Relaxed structures: In0.4375Ga0.5625As/In0.4375Al0.125Ga0.4375As on GaAs(001)

Each layer is strained to the substrate's lattice, and an alloy is one quasirandom cell.

A superlattice of the two layers (Al3As48Ga23In22), relaxed in r2SCAN:
96
Lattice="7.9917 0 0 0 7.9917 0 0 0 36.1571" pbc="T T T"
Ga 3.993 4.026 0.839
Ga 3.994 7.949 0.837
In 7.98 7.945 0.804
In 7.979 4.032 0.87
As 2.103 4.078 2.333
As 2.077 7.9 2.328
As 5.875 4.01 2.376
As 5.905 7.974 2.375
Ga 5.934 2.006 3.783
Ga 2.049 5.982 3.81
Ga 5.944 5.985 3.8
In 2.038 1.999 3.852
As 7.988 5.918 5.147
As 7.862 2.088 5.26
As 4.003 5.995 5.279
As 4.115 1.987 5.389
Ga 4.028 4.026 6.726
Ga 7.943 4.04 6.712
Ga 4.043 7.952 6.736
In 7.953 7.962 6.744
As 2.001 3.997 8.07
As 2.114 0.004 8.168
As 5.972 4.101 8.197
As 5.883 7.892 8.294
In 2.084 2.026 9.762
In 5.936 2.023 9.766
In 2.068 5.97 9.759
Ga 5.932 5.975 9.759
As 7.889 6.002 11.152
As 0.015 1.983 11.274
As 4.11 5.978 11.39
As 4.012 2.004 11.515
In 7.948 4.032 12.807
In 7.95 7.947 12.849
Ga 4.048 4.028 12.866
Ga 4.047 7.952 12.875
As 2.08 4.106 14.261
As 2.089 7.874 14.315
As 5.92 3.989 14.415
As 5.912 0.006 14.467
In 2.021 2.02 15.774
Ga 2.039 5.96 15.803
Ga 5.97 5.967 15.836
Ga 5.953 2.026 15.874
As 0.019 5.901 17.194
As 7.926 2.087 17.308
As 3.993 5.92 17.256
As 4.046 2.076 17.368
Al 0.008 4.032 18.77
Ga 3.994 4.036 18.786
In 0.012 7.954 18.79
In 3.986 7.956 18.847
As 5.992 4.034 20.165
As 2.007 4.083 20.224
As 6.01 7.989 20.408
As 1.983 7.902 20.465
In 2.018 2.065 21.884
In 5.963 2.085 21.89
Ga 2.016 5.929 21.857
In 5.969 5.935 21.927
As 0.118 5.882 23.362
As 7.989 2.112 23.475
As 3.872 5.974 23.456
As 3.986 2.003 23.57
Ga 0.042 4.033 24.913
Ga 3.959 4.021 24.92
In 0.028 7.96 24.907
Ga 3.944 7.954 24.931
As 6.001 4.108 26.256
As 1.996 4 26.374
As 5.896 7.888 26.388
As 2.073 0.003 26.502
Ga 2.008 2.05 27.845
In 5.988 2.05 27.84
Ga 2.006 5.949 27.842
Al 5.983 5.947 27.831
As 3.996 5.879 29.242
As 7.989 5.898 29.24
As 0.112 2.088 29.355
As 3.889 2.106 29.355
Al 0.042 4.031 30.818
Ga 3.95 4.032 30.817
In 0.053 7.953 30.836
In 3.949 7.953 30.786
As 5.982 3.989 32.154
As 5.972 0.022 32.347
As 2.012 4.106 32.311
As 2.031 7.881 32.502
In 2.046 2.045 33.915
In 5.934 2.059 33.904
Ga 2.052 5.945 33.94
In 5.951 5.947 33.856
As 0.073 5.953 35.32
As 7.981 2.024 35.445
As 3.943 5.971 35.512
As 3.993 2.007 35.639
